Relaxed point defects in MoTe3Ga (P3)

Each is one defect in a periodic cell, named by the atoms that it adds and removes. Nearby atoms may have rearranged, and its site needn't be the most stable one. Unless it was free, the lattice is the bulk crystal's, which may come from another functional.

One Te vacancy (Ga36Mo36Te107, charge -1, atomic moments summing to 0.6 μB), relaxed in r2SCAN+rVV10:
179
Lattice="10.6019 6.121 0 0 12.2421 0 0 0 39.6517" pbc="T T T"
Mo 1.765 1.027 0.036
Mo 3.534 4.076 0.04
Mo 7.059 4.083 0.037
Mo 1.756 7.144 0.042
Mo 5.298 7.143 0.043
Mo 8.826 7.144 0.038
Mo 3.532 10.204 0.047
Mo 10.593 10.201 0.038
Mo 5.29 13.263 0.037
Mo 8.836 13.269 0.039
Mo 10.6 16.316 0.034
Mo 7.058 10.204 0.051
Te 1.765 5.091 1.836
Te 5.297 5.108 1.847
Te 3.52 8.16 1.847
Te 10.587 8.161 1.84
Te 1.761 11.233 1.836
Te 8.833 11.234 1.843
Te 7.055 14.285 1.836
Te 8.834 17.334 1.833
Te 3.528 2.04 1.852
Te 7.062 8.162 1.855
Te 5.293 11.229 1.862
Te 10.596 14.287 1.856
Te 8.24 6.143 5.631
Te 1.23 6.244 5.609
Te 1.178 2.08 5.707
Te 4.726 3.881 5.742
Te 8.267 10.215 5.723
Te 8.077 14.2 5.741
Te 4.785 8.378 5.758
Te 1.314 10.365 5.755
Ga 2.352 4.17 6.86
Ga 5.871 6.092 6.853
Ga 9.418 8.155 6.95
Ga 2.407 8.255 6.917
Ga 9.486 12.281 6.872
Ga 2.71 12.487 6.945
Ga 5.364 13.4 6.897
Ga 9.39 16.309 6.851
Ga 5.902 10.652 6.951
Ga 5.785 14.126 9.239
Ga 2.331 4.139 9.297
Ga 5.886 6.112 9.285
Ga 2.36 8.188 9.34
Ga 9.465 12.25 9.305
Ga 9.392 16.333 9.283
Ga 9.415 8.164 9.37
Ga 5.855 10.312 9.415
Ga 2.423 12.282 9.401
Te 4.72 4.03 10.492
Te 8.188 14.275 10.486
Te 1.176 2.096 10.603
Te 8.224 6.118 10.59
Te 1.188 6.166 10.618
Te 4.735 8.156 10.566
Te 1.135 10.221 10.56
Te 8.267 10.225 10.603
Te 4.664 12.234 10.857
Te 1.776 5.081 14.469
Te 5.308 5.105 14.461
Te 0.001 8.153 14.457
Te 3.523 8.154 14.466
Te 7.072 8.154 14.46
Te 10.59 8.154 14.471
Te 1.777 11.225 14.466
Te 5.32 11.192 14.489
Te 8.843 11.225 14.476
Te 3.537 14.276 14.459
Te 7.059 14.273 14.463
Te 8.845 17.324 14.468
Mo 1.769 1.021 16.268
Mo 0.004 4.074 16.273
Mo 3.547 4.072 16.268
Mo 1.764 7.128 16.268
Mo 5.302 7.142 16.267
Mo 8.831 7.127 16.271
Mo 0.013 10.191 16.268
Mo 3.535 10.192 16.274
Mo 7.087 10.185 16.282
Mo 5.3 13.25 16.268
Mo 8.835 13.264 16.271
Mo 7.07 16.316 16.267
Te 1.775 5.091 18.069
Te 5.306 5.1 18.066
Te 7.07 8.149 18.076
Te 0.003 8.156 18.069
Te 3.53 8.154 18.069
Te 10.599 8.155 18.068
Te 1.77 11.222 18.069
Te 5.307 11.212 18.072
Te 8.844 11.223 18.075
Te 3.537 14.277 18.068
Te 7.064 14.278 18.068
Te 8.841 17.33 18.067
Te 1.757 1.024 21.566
Te 3.536 4.08 21.566
Te 7.063 4.079 21.564
Te 1.759 7.134 21.566
Te 5.291 7.145 21.566
Te 8.827 7.133 21.566
Te 0.002 10.201 21.566
Te 3.53 10.2 21.565
Te 7.07 10.201 21.566
Te 10.598 10.2 21.565
Te 5.293 13.255 21.565
Te 8.825 13.266 21.566
Mo 3.528 2.038 23.366
Mo 1.764 5.09 23.369
Mo 5.302 5.105 23.369
Mo 3.518 8.163 23.369
Mo 7.062 8.159 23.366
Mo 10.586 8.163 23.369
Mo 1.768 11.226 23.369
Mo 5.298 11.211 23.369
Mo 8.836 11.227 23.369
Mo 7.052 14.284 23.369
Mo 10.596 14.28 23.366
Mo 8.831 17.332 23.369
Te 1.753 1.031 25.164
Te 3.544 4.078 25.164
Te 7.063 4.079 25.177
Te 1.754 7.125 25.163
Te 8.822 7.125 25.163
Te 5.287 7.152 25.163
Te 0.01 10.199 25.163
Te 3.529 10.2 25.176
Te 7.078 10.199 25.163
Te 10.597 10.2 25.176
Te 5.288 13.246 25.164
Te 8.821 13.273 25.163
Te 2.362 4.076 29.02
Te 5.908 6.112 29.015
Te 2.373 8.164 29.018
Te 9.441 8.164 29.018
Te 5.896 10.197 29.019
Te 2.374 12.233 29.015
Te 9.443 12.233 29.016
Te 5.907 14.285 29.018
Te 9.43 16.318 29.02
Ga 1.191 2.031 30.277
Ga 4.724 4.078 30.275
Ga 1.193 6.117 30.276
Ga 8.261 6.117 30.276
Ga 4.725 8.152 30.276
Ga 1.19 10.199 30.276
Ga 8.258 10.199 30.275
Ga 4.727 12.238 30.275
Ga 8.259 14.273 30.277
Ga 1.187 2.032 32.703
Ga 4.722 4.078 32.702
Ga 1.191 6.113 32.703
Ga 8.259 6.113 32.702
Ga 4.721 8.153 32.703
Ga 1.188 10.199 32.702
Ga 8.256 10.2 32.702
Ga 4.725 12.235 32.702
Ga 8.255 14.273 32.704
Te 2.37 4.07 33.963
Te 5.905 6.121 33.963
Te 2.36 8.158 33.961
Te 9.427 8.158 33.96
Te 5.904 10.192 33.962
Te 2.372 12.242 33.963
Te 9.439 12.242 33.964
Te 5.894 14.279 33.962
Te 9.438 16.311 33.963
Te -0.001 2.041 37.891
Te 3.53 2.042 37.88
Te 1.76 5.106 37.897
Te 5.292 5.101 37.892
Te 8.828 5.107 37.892
Te 3.534 8.163 37.899
Te 7.061 8.167 37.89
Te 1.764 11.218 37.894
Te 5.295 11.226 37.897
Te 8.822 11.218 37.898
Te 7.068 14.283 37.893
Te 10.599 14.281 37.88

One interstitial Ga atom (Ga37Mo36Te108, charge -1), relaxed in r2SCAN+rVV10:
181
Lattice="10.6019 6.121 0 0 12.2421 0 0 0 39.6517" pbc="T T T"
Te 7.309 14.611 1.635
Te 0.202 2.346 1.693
Te 3.722 2.347 1.701
Te 1.978 5.412 1.693
Te 5.503 5.41 1.686
Te 9.047 5.414 1.696
Te 0.208 8.448 1.695
Te 3.735 8.469 1.689
Te 7.279 8.461 1.702
Te 1.954 11.516 1.684
Te 5.511 11.519 1.684
Te 9.05 11.517 1.718
Ga 5.659 13.587 3.824
Te 8.016 9.832 5.742
Te 0.941 9.856 5.74
Te 0.952 1.672 5.776
Te 4.491 3.691 5.778
Te 0.942 5.771 5.759
Te 8.016 5.772 5.755
Te 4.491 7.793 5.77
Te 8.003 13.908 5.821
Te 4.458 11.849 5.942
Ga 2.113 3.72 7.033
Ga 5.679 5.758 7.042
Ga 2.124 7.826 7.031
Ga 9.188 7.798 7.035
Ga 9.202 11.837 7.035
Ga 5.712 9.765 7.082
Ga 2.033 11.865 7.09
Ga 9.216 15.997 7.057
Ga 5.66 13.938 7.158
Ga 2.132 3.735 9.469
Ga 5.668 5.768 9.479
Ga 2.123 7.84 9.474
Ga 9.193 7.828 9.476
Ga 5.683 9.837 9.512
Ga 2.091 11.877 9.512
Ga 9.181 11.887 9.463
Ga 9.219 16.016 9.507
Ga 5.664 13.954 9.577
Te 0.953 1.7 10.738
Te 0.934 5.781 10.704
Te 4.489 7.802 10.742
Te 4.46 11.88 10.734
Te 8.056 13.932 10.744
Te 4.461 3.754 10.778
Te 8.007 5.811 10.763
Te 0.96 9.848 10.81
Te 8.031 9.859 10.768
Te 3.546 2.065 14.526
Te 1.797 5.122 14.543
Te 5.325 5.147 14.534
Te 8.866 5.122 14.543
Te 0.013 8.188 14.527
Te 3.535 8.201 14.545
Te 7.081 8.188 14.523
Te 10.601 8.198 14.548
Te 5.331 11.242 14.545
Te 1.791 11.267 14.531
Te 8.858 11.265 14.532
Te 7.067 14.321 14.549
Mo 1.782 1.058 16.335
Mo 0.019 4.117 16.337
Mo 3.561 4.104 16.332
Mo 7.09 4.12 16.339
Mo 1.777 7.168 16.336
Mo 5.318 7.184 16.334
Mo 8.839 7.167 16.337
Mo 0.029 10.228 16.333
Mo 3.553 10.238 16.338
Mo 7.096 10.224 16.334
Mo 5.306 13.287 16.338
Mo 8.85 13.301 16.334
Te 0.007 2.073 18.133
Te 3.546 2.069 18.137
Te 1.792 5.126 18.133
Te 5.319 5.139 18.132
Te 8.861 5.126 18.137
Te 0.016 8.191 18.134
Te 3.543 8.195 18.135
Te 7.081 8.19 18.14
Te 5.325 11.244 18.136
Te 1.785 11.259 18.135
Te 8.854 11.259 18.133
Te 7.076 14.315 18.132
Te 1.76 1.041 21.572
Te -0.001 4.096 21.571
Te 3.541 4.097 21.575
Te 7.068 4.097 21.57
Te 8.832 7.149 21.572
Te 1.764 7.15 21.573
Te 5.295 7.164 21.573
Te 0.008 10.218 21.572
Te 3.534 10.217 21.569
Te 7.075 10.217 21.573
Te 5.297 13.27 21.574
Te 8.829 13.285 21.574
Mo 3.53 2.056 23.372
Mo 1.767 5.107 23.375
Mo 5.31 5.127 23.375
Mo 8.836 5.107 23.374
Mo 3.523 8.184 23.375
Mo 7.066 8.177 23.371
Mo 10.59 8.182 23.375
Mo 1.776 11.247 23.374
Mo 5.3 11.226 23.374
Mo 8.842 11.246 23.374
Mo 7.057 14.305 23.375
Mo 10.6 14.3 23.371
Te 1.757 1.052 25.169
Te 3.552 4.099 25.166
Te 7.068 4.099 25.184
Te 1.758 7.143 25.166
Te 8.826 7.143 25.167
Te 5.291 7.174 25.168
Te 0.018 10.22 25.167
Te 3.534 10.22 25.185
Te 7.085 10.219 25.167
Te 10.601 10.219 25.184
Te 5.292 13.264 25.165
Te 8.825 13.295 25.167
Te 2.348 4.072 28.942
Te 2.357 8.169 28.942
Te 9.426 8.167 28.947
Te 5.882 10.198 28.945
Te 5.89 14.287 28.946
Te 9.416 16.316 28.941
Te 5.891 6.108 28.959
Te 2.358 12.231 28.962
Te 9.425 12.228 28.957
Ga 1.172 2.037 30.204
Ga 4.703 4.072 30.209
Ga 1.187 6.116 30.196
Ga 8.254 6.114 30.198
Ga 4.706 8.158 30.2
Ga 1.17 10.193 30.208
Ga 8.238 10.193 30.21
Ga 4.72 12.238 30.202
Ga 8.241 14.278 30.199
Ga 1.165 2.042 32.627
Ga 4.704 4.073 32.636
Ga 1.188 6.118 32.62
Ga 8.255 6.118 32.623
Ga 4.7 8.162 32.624
Ga 1.169 10.192 32.634
Ga 8.236 10.195 32.636
Ga 4.723 12.242 32.626
Ga 8.232 14.283 32.623
Te 2.349 4.072 33.893
Te 5.895 6.127 33.866
Te 2.349 8.155 33.896
Te 9.415 8.157 33.899
Te 5.882 10.193 33.895
Te 2.362 12.248 33.864
Te 9.429 12.249 33.863
Te 5.884 14.279 33.902
Te 9.416 16.312 33.891
Te 0.217 2.348 37.737
Te 3.737 2.339 37.711
Te 1.97 5.413 37.734
Te 9.044 5.428 37.718
Te 0.209 8.451 37.716
Te 3.751 8.468 37.734
Te 7.277 8.472 37.73
Te 5.513 11.538 37.741
Te 9.041 11.498 37.736
Te 5.49 5.406 37.751
Te 1.958 11.512 37.763
Te 7.288 14.587 37.75
Mo 1.986 1.33 39.536
Mo 0.219 4.385 39.545
Mo 3.722 4.367 39.534
Mo 7.293 4.426 39.522
Mo 1.97 7.45 39.534
Mo 9.039 7.447 39.538
Mo 5.517 7.462 39.542
Mo 0.169 10.48 39.537
Mo 3.744 10.504 39.534
Mo 7.287 10.505 39.549
Mo 9.076 13.53 39.528
Mo 5.485 13.576 39.537

One interstitial Mo atom (Ga36Mo37Te108, charge +2), loosely relaxed in r2SCAN+rVV10:
181
Lattice="10.6019 6.121 0 0 12.2421 0 0 0 39.6517" pbc="T T T"
Te 5.052 4.579 1.633
Te 3.267 7.626 1.647
Te 10.359 7.598 1.634
Te 6.82 7.66 1.639
Te 1.499 10.701 1.638
Te 5.028 10.672 1.641
Te 8.576 10.686 1.623
Te 6.81 13.732 1.63
Te 3.278 13.761 1.643
Te 10.332 13.751 1.647
Te 8.542 16.797 1.638
Te 1.504 4.549 1.65
Te 1.18 1.999 5.572
Te 4.702 4.028 5.618
Te 1.179 6.084 5.567
Te 8.248 6.085 5.568
Te 4.715 8.121 5.571
Te 1.17 10.147 5.619
Te 8.238 10.149 5.616
Te 4.714 12.204 5.567
Te 8.248 14.241 5.572
Ga 2.335 4.045 6.848
Ga 5.893 6.087 6.84
Ga 2.368 8.106 6.847
Ga 9.434 8.108 6.847
Ga 5.872 10.165 6.848
Ga 2.359 12.207 6.84
Ga 9.427 12.207 6.84
Ga 5.9 14.228 6.847
Ga 9.404 16.286 6.847
Ga 2.345 4.044 9.282
Ga 5.885 6.082 9.275
Ga 2.36 8.114 9.28
Ga 9.428 8.113 9.28
Ga 5.878 10.166 9.282
Ga 2.351 12.203 9.276
Ga 9.418 12.204 9.276
Ga 5.893 14.236 9.28
Ga 9.412 16.286 9.282
Te 1.181 1.996 10.54
Te 4.708 4.034 10.529
Te 1.168 6.084 10.538
Te 8.235 6.084 10.538
Te 4.715 8.117 10.54
Te 1.174 10.155 10.528
Te 8.242 10.155 10.526
Te 4.701 12.206 10.539
Te 8.247 14.239 10.54
Te 3.532 2.053 14.543
Te 7.066 8.174 14.543
Te 1.77 11.243 14.55
Te 10.6 14.295 14.543
Te 1.771 5.106 14.552
Te 5.304 5.121 14.55
Te 8.839 5.107 14.552
Te 3.524 8.174 14.552
Te 10.592 8.175 14.552
Te 5.304 11.228 14.552
Te 8.838 11.243 14.55
Te 7.058 14.295 14.552
Mo 1.765 1.038 16.35
Mo 5.299 7.159 16.35
Mo 0.006 10.212 16.35
Mo 7.074 10.212 16.35
Mo -0.001 4.094 16.352
Mo 3.54 4.091 16.35
Mo 7.068 4.094 16.352
Mo 1.762 7.149 16.35
Mo 8.83 7.15 16.35
Mo 3.533 10.215 16.352
Mo 5.296 13.271 16.35
Mo 8.832 13.28 16.35
Te 3.532 2.052 18.149
Te 1.769 5.11 18.149
Te 5.301 5.117 18.148
Te 8.837 5.111 18.149
Te 3.528 8.174 18.148
Te 7.066 8.174 18.149
Te 10.596 8.174 18.148
Te 1.767 11.238 18.148
Te 5.303 11.231 18.149
Te 8.835 11.238 18.148
Te 7.062 14.295 18.149
Te 10.6 14.295 18.149
Te 1.755 1.031 21.649
Te 3.534 4.085 21.649
Te 7.066 4.092 21.647
Te 1.762 7.145 21.648
Te 8.83 7.145 21.649
Te 0 10.206 21.65
Te 3.532 10.212 21.649
Te 7.068 10.205 21.649
Te 10.601 10.212 21.649
Te 5.296 13.265 21.647
Te 8.825 13.273 21.649
Te 5.291 7.153 21.65
Mo 3.528 2.041 23.446
Mo 1.767 5.106 23.45
Mo 5.3 5.11 23.447
Mo 3.519 8.173 23.45
Mo 7.063 8.163 23.448
Mo 1.766 11.231 23.447
Mo 5.302 11.226 23.45
Mo 8.833 11.23 23.447
Mo 7.053 14.295 23.447
Mo 10.598 14.283 23.447
Mo 8.834 5.105 23.45
Mo 10.588 8.173 23.45
Te 1.753 1.031 25.243
Te 3.541 4.079 25.243
Te 5.287 7.152 25.243
Te 0.007 10.2 25.243
Te 7.075 10.202 25.246
Te 8.819 13.274 25.24
Te 0 4.093 25.254
Te 7.067 4.091 25.255
Te 1.76 7.141 25.256
Te 8.828 7.141 25.256
Te 3.534 10.213 25.253
Te 5.294 13.263 25.253
Te 2.592 4.661 29.112
Te 2.625 8.719 29.138
Te 9.686 8.701 29.098
Te 9.696 12.827 29.104
Te 6.119 14.8 29.142
Te 9.654 16.881 29.139
Te 6.141 6.693 29.163
Te 6.109 10.806 29.159
Te 2.664 12.808 29.157
Ga 8.512 10.764 30.313
Ga 1.437 2.6 30.369
Ga 4.954 4.619 30.361
Ga 1.428 6.687 30.39
Ga 8.504 6.688 30.393
Ga 4.974 8.75 30.414
Ga 1.434 10.775 30.352
Ga 8.474 14.828 30.395
Ga 4.967 12.809 30.495
Ga 8.521 10.781 32.728
Ga 1.473 2.594 32.802
Ga 4.932 4.619 32.784
Ga 1.421 6.69 32.813
Ga 8.506 6.691 32.809
Ga 1.432 10.736 32.775
Ga 8.448 14.809 32.828
Ga 4.941 8.735 32.856
Ga 4.97 12.812 32.951
Te 6.12 6.661 34.025
Te 9.695 8.757 34.021
Te 9.686 16.861 34.022
Te 2.618 4.646 34.055
Te 2.583 8.743 34.082
Te 9.653 12.78 34.053
Te 6.323 10.63 34.26
Te 2.419 12.763 34.278
Te 6.17 14.995 34.266
Mo 4.983 12.732 35.496
Te 1.489 4.562 37.708
Te 5.036 4.598 37.667
Te 3.27 7.608 37.712
Te 10.352 7.595 37.693
Te 6.824 7.651 37.692
Te 1.488 10.676 37.662
Te 4.976 10.714 37.662
Te 8.599 10.675 37.662
Te 6.777 13.689 37.659
Te 3.341 13.771 37.664
Te 10.357 13.765 37.706
Te 8.543 16.805 37.701
Mo 3.295 3.565 39.485
Mo 1.501 6.597 39.508
Mo 5.059 6.621 39.493
Mo 8.573 6.604 39.496
Mo 10.341 9.642 39.488
Mo 3.239 9.676 39.488
Mo 6.805 9.705 39.46
Mo 1.546 12.708 39.462
Mo 5.034 12.714 39.517
Mo 8.58 12.706 39.469
Mo 6.769 15.765 39.466
Mo 10.331 15.801 39.495

One interstitial Mo atom (Ga36Mo37Te108, charge -2), relaxed in r2SCAN+rVV10:
181
Lattice="10.6019 6.121 0 0 12.2421 0 0 0 39.6517" pbc="T T T"
Mo 3.321 3.716 -0.002
Mo 3.327 9.831 -0.004
Mo 6.851 9.831 -0.003
Mo 10.398 9.826 0.007
Mo 1.561 12.888 0.003
Mo 5.101 12.896 0.009
Te 5.093 4.732 1.796
Te 1.559 4.758 1.796
Te 3.331 7.793 1.808
Te 6.858 7.791 1.806
Te 10.387 7.782 1.804
Te 1.551 10.841 1.801
Te 8.625 10.848 1.8
Te 5.088 10.851 1.806
Te 3.327 13.917 1.807
Te 6.88 13.923 1.797
Te 10.396 13.918 1.809
Te 8.621 16.982 1.808
Te 1.297 2.94 5.121
Te 5.332 12.877 5.123
Te 8.626 6.969 5.698
Te 5.139 8.983 5.714
Te 5.122 4.913 5.814
Te 1.613 6.956 5.754
Te 8.663 15.141 5.769
Te 8.631 11.008 5.863
Te 1.733 11.295 5.957
Ga 3.155 13.752 6.668
Ga 2.558 4.648 6.774
Ga 6.187 14.825 6.773
Ga 9.961 8.936 6.933
Ga 6.171 11.133 6.938
Ga 6.306 6.968 6.992
Ga 2.795 9.062 6.976
Ga 9.852 13.089 6.979
Ga 9.873 17.238 6.977
Mo 4.172 3.279 8.172
Ga 6.306 6.965 9.4
Ga 9.969 8.94 9.415
Ga 2.799 9.073 9.39
Ga 6.173 11.134 9.417
Ga 9.86 13.099 9.39
Ga 9.885 17.245 9.389
Ga 6.207 14.828 9.548
Ga 2.564 4.675 9.555
Ga 3.153 13.752 9.671
Te 1.748 11.316 10.401
Te 5.117 4.891 10.545
Te 8.632 11.006 10.476
Te 1.625 6.968 10.606
Te 8.667 15.155 10.585
Te 8.641 6.976 10.666
Te 5.138 8.993 10.657
Te 1.31 2.973 11.213
Te 5.347 12.895 11.215
Te 1.675 4.897 14.496
Te 5.212 4.887 14.506
Te 3.434 7.943 14.487
Te 6.97 7.937 14.493
Te 10.487 7.928 14.496
Te 1.669 10.995 14.5
Te 5.205 10.989 14.496
Te 8.743 11.001 14.5
Te 3.437 14.061 14.489
Te 6.981 14.071 14.493
Te 10.509 14.065 14.486
Te 8.738 17.124 14.487
Mo 3.441 3.863 16.293
Mo 1.67 6.931 16.302
Mo 5.2 6.928 16.3
Mo 8.733 6.915 16.306
Mo 3.441 9.977 16.302
Mo 6.972 9.977 16.298
Mo 10.515 9.973 16.289
Mo 1.664 13.043 16.291
Mo 5.213 13.034 16.284
Mo 8.746 13.047 16.295
Mo 6.978 16.107 16.303
Mo 10.501 16.1 16.297
Te 1.673 4.879 18.089
Te 5.204 4.883 18.094
Te 3.435 7.944 18.103
Te 6.969 7.943 18.099
Te 10.506 7.942 18.095
Te 1.671 11.005 18.09
Te 5.21 11.004 18.093
Te 8.746 11.001 18.086
Te 3.441 14.059 18.081
Te 6.971 14.058 18.089
Te 10.504 14.064 18.099
Te 8.74 17.121 18.104
Te 3.427 3.857 21.558
Te 1.65 6.911 21.558
Te 5.181 6.925 21.557
Te 8.719 6.912 21.557
Te 3.421 9.981 21.554
Te 6.962 9.979 21.556
Te 10.488 9.979 21.553
Te 1.648 13.046 21.556
Te 5.184 13.032 21.558
Te 8.714 13.045 21.556
Te 6.955 16.1 21.554
Te 10.496 16.1 21.558
Mo 1.652 4.866 23.36
Mo 5.196 4.885 23.359
Mo 3.41 7.946 23.36
Mo 6.952 7.937 23.356
Mo 10.477 7.945 23.361
Mo 1.662 11.007 23.359
Mo 5.187 10.989 23.36
Mo 8.73 11.005 23.359
Mo 3.418 14.056 23.358
Mo 6.943 14.065 23.361
Mo 10.484 14.057 23.356
Mo 8.721 17.11 23.36
Te 3.437 3.855 25.151
Te 1.646 6.904 25.156
Te 5.177 6.932 25.152
Te 8.714 6.905 25.158
Te 3.421 9.98 25.171
Te 6.971 9.977 25.152
Te 10.488 9.98 25.172
Te 5.18 13.025 25.158
Te 1.642 13.053 25.154
Te 8.71 13.052 25.153
Te 6.955 16.101 25.17
Te 10.505 16.097 25.151
Te 2.319 4 29.004
Te 5.874 6.032 28.998
Te 2.334 8.078 28.994
Te 9.402 8.077 28.994
Te 5.854 10.122 29.006
Te 2.339 12.154 28.999
Te 9.407 12.152 28.997
Te 5.867 14.198 28.994
Te 9.388 16.243 29.005
Ga 4.687 3.997 30.249
Ga 1.153 10.118 30.249
Ga 8.221 10.117 30.249
Ga 1.151 1.953 30.256
Ga 1.152 6.041 30.264
Ga 8.22 6.042 30.264
Ga 4.685 8.073 30.255
Ga 4.686 12.163 30.265
Ga 8.219 14.194 30.254
Ga 1.155 1.948 32.685
Ga 4.687 3.999 32.675
Ga 1.152 6.036 32.692
Ga 8.22 6.036 32.692
Ga 4.688 8.069 32.685
Ga 1.153 10.121 32.675
Ga 8.222 10.119 32.676
Ga 4.686 12.157 32.693
Ga 8.222 14.188 32.684
Te 2.339 3.988 33.942
Te 2.325 8.085 33.94
Te 9.393 8.083 33.941
Te 5.873 10.108 33.942
Te 5.859 14.205 33.941
Te 9.406 16.229 33.94
Te 5.865 6.034 33.954
Te 2.33 12.155 33.954
Te 9.399 12.154 33.955
Te 5.083 4.726 37.843
Te 3.339 7.795 37.848
Te 6.859 7.799 37.839
Te 10.393 13.921 37.835
Te 8.618 16.986 37.846
Te 1.549 4.743 37.857
Te 10.408 7.791 37.857
Te 1.552 10.847 37.851
Te 8.625 10.841 37.853
Te 5.086 10.867 37.855
Te 3.329 13.914 37.853
Te 6.872 13.909 37.858
Mo 1.559 6.793 39.643
Mo 5.097 6.77 39.645
Mo 8.625 6.777 39.643
Mo 8.643 12.891 39.647
Mo 6.86 15.961 39.643
Mo 10.38 15.952 39.647

One interstitial Mo atom (Ga36Mo37Te108, charge +1, atomic moments summing to 0.9 μB), relaxed in r2SCAN+rVV10:
181
Lattice="10.6019 6.121 0 0 12.2421 0 0 0 39.6517" pbc="T T T"
Te 1.507 4.551 1.617
Te 5.054 4.58 1.606
Te 3.275 7.625 1.612
Te 10.363 7.599 1.604
Te 6.823 7.661 1.605
Te 1.502 10.702 1.604
Te 5.027 10.677 1.602
Te 8.577 10.686 1.596
Te 6.819 13.733 1.605
Te 3.284 13.763 1.61
Te 10.34 13.755 1.613
Te 8.546 16.799 1.602
Te 1.178 2.021 5.563
Te 4.705 4.049 5.59
Te 1.176 6.103 5.561
Te 8.244 6.101 5.558
Te 4.714 8.141 5.563
Te 1.172 10.17 5.591
Te 8.24 10.17 5.589
Te 4.711 12.221 5.557
Te 8.246 14.262 5.563
Ga 2.342 4.062 6.839
Ga 5.89 6.102 6.833
Ga 2.361 8.131 6.839
Ga 9.427 8.13 6.838
Ga 5.878 10.182 6.838
Ga 2.356 12.224 6.833
Ga 9.423 12.224 6.834
Ga 5.893 14.251 6.839
Ga 9.411 16.303 6.839
Ga 2.341 4.056 9.271
Ga 5.888 6.099 9.267
Ga 2.357 8.132 9.271
Ga 9.424 8.132 9.27
Ga 5.875 10.177 9.271
Ga 2.355 12.219 9.266
Ga 9.422 12.221 9.267
Ga 5.89 14.252 9.27
Ga 9.409 16.298 9.271
Te 1.178 2.01 10.531
Te 4.704 4.053 10.513
Te 1.172 6.1 10.53
Te 8.239 6.1 10.53
Te 4.712 8.132 10.532
Te 1.17 10.174 10.512
Te 8.238 10.175 10.512
Te 4.706 12.22 10.531
Te 8.245 14.252 10.532
Te 3.533 2.043 14.554
Te 1.771 5.098 14.562
Te 5.304 5.112 14.563
Te -0.001 8.164 14.554
Te 3.525 8.166 14.563
Te 7.067 8.165 14.555
Te 10.593 8.166 14.563
Te 1.77 11.233 14.562
Te 5.305 11.219 14.563
Te 8.838 11.233 14.562
Te 7.059 14.287 14.563
Te 8.839 17.34 14.563
Mo 1.766 1.029 16.361
Mo 0 4.084 16.362
Mo 3.54 4.082 16.36
Mo 7.068 4.085 16.362
Mo 1.764 7.141 16.361
Mo 5.3 7.15 16.361
Mo 8.832 7.141 16.361
Mo 0.006 10.203 16.36
Mo 3.534 10.206 16.362
Mo 7.074 10.203 16.36
Mo 5.298 13.262 16.36
Mo 8.834 13.271 16.361
Te 3.534 2.043 18.164
Te 1.769 5.101 18.163
Te 5.302 5.108 18.164
Te 0 8.164 18.164
Te 3.53 8.165 18.164
Te 7.068 8.164 18.164
Te 10.598 8.165 18.164
Te 1.768 11.229 18.164
Te 5.303 11.222 18.163
Te 8.836 11.229 18.164
Te 7.064 14.286 18.163
Te 8.837 17.343 18.163
Te 1.757 1.024 21.664
Te 0 4.083 21.662
Te 3.535 4.079 21.663
Te 7.068 4.083 21.661
Te 1.764 7.139 21.662
Te 5.293 7.145 21.664
Te 8.831 7.138 21.664
Te 0.001 10.2 21.663
Te 3.534 10.205 21.661
Te 7.069 10.199 21.662
Te 5.297 13.259 21.663
Te 8.826 13.266 21.664
Mo 1.769 5.1 23.469
Mo 5.302 5.102 23.465
Mo 3.521 8.167 23.468
Mo 7.065 8.158 23.466
Mo 10.59 8.166 23.47
Mo 1.767 11.224 23.465
Mo 5.303 11.219 23.469
Mo 8.834 11.223 23.465
Mo 3.53 14.277 23.466
Mo 7.055 14.289 23.468
Mo 10.6 14.277 23.465
Mo 8.835 17.34 23.47
Te 1.753 1.024 25.261
Te 0.001 4.089 25.271
Te 3.542 4.073 25.26
Te 7.068 4.086 25.275
Te 1.762 7.135 25.273
Te 5.288 7.146 25.257
Te 8.828 7.135 25.272
Te 0.008 10.194 25.261
Te 3.536 10.209 25.271
Te 7.075 10.194 25.264
Te 5.295 13.255 25.271
Te 8.821 13.267 25.256
Te 2.578 4.658 29.138
Te 2.619 8.72 29.137
Te 9.685 8.7 29.115
Te 9.692 12.822 29.138
Te 6.136 6.694 29.173
Te 6.102 10.8 29.177
Te 2.658 12.801 29.176
Te 6.12 14.803 29.164
Te 9.647 16.883 29.167
Ga 8.502 10.758 30.33
Ga 1.433 2.591 30.391
Ga 4.949 4.622 30.367
Ga 1.43 6.696 30.405
Ga 8.495 6.692 30.406
Ga 4.958 8.744 30.423
Ga 1.432 10.766 30.368
Ga 8.47 14.83 30.42
Ga 4.964 12.805 30.511
Ga 8.527 10.773 32.744
Ga 1.475 2.584 32.824
Ga 4.923 4.625 32.786
Ga 1.415 6.682 32.822
Ga 8.499 6.689 32.821
Ga 1.428 10.732 32.788
Ga 4.931 8.738 32.858
Ga 8.444 14.797 32.854
Ga 4.963 12.789 32.969
Te 6.11 6.659 34.03
Te 9.69 8.752 34.028
Te 9.682 16.858 34.03
Te 2.618 4.642 34.065
Te 2.572 8.736 34.088
Te 9.655 12.766 34.07
Te 6.328 10.594 34.265
Te 2.396 12.752 34.292
Te 6.156 15.001 34.269
Mo 4.989 12.748 35.512
Te 5.037 4.597 37.629
Te 1.487 10.683 37.623
Te 4.975 10.718 37.64
Te 8.602 10.677 37.627
Te 6.805 13.691 37.634
Te 3.339 13.779 37.631
Te 1.487 4.563 37.676
Te 3.277 7.602 37.674
Te 10.357 7.595 37.659
Te 6.829 7.655 37.66
Te 10.365 13.77 37.67
Te 8.539 16.807 37.671
Mo 3.236 9.672 39.448
Mo 6.811 9.706 39.428
Mo 1.548 12.71 39.431
Mo 8.591 12.706 39.441
Mo 6.767 15.768 39.437
Mo 3.297 3.572 39.453
Mo 1.506 6.599 39.472
Mo 5.064 6.618 39.457
Mo 8.576 6.608 39.462
Mo 10.34 9.643 39.456
Mo 5.043 12.726 39.484
Mo 10.336 15.805 39.458
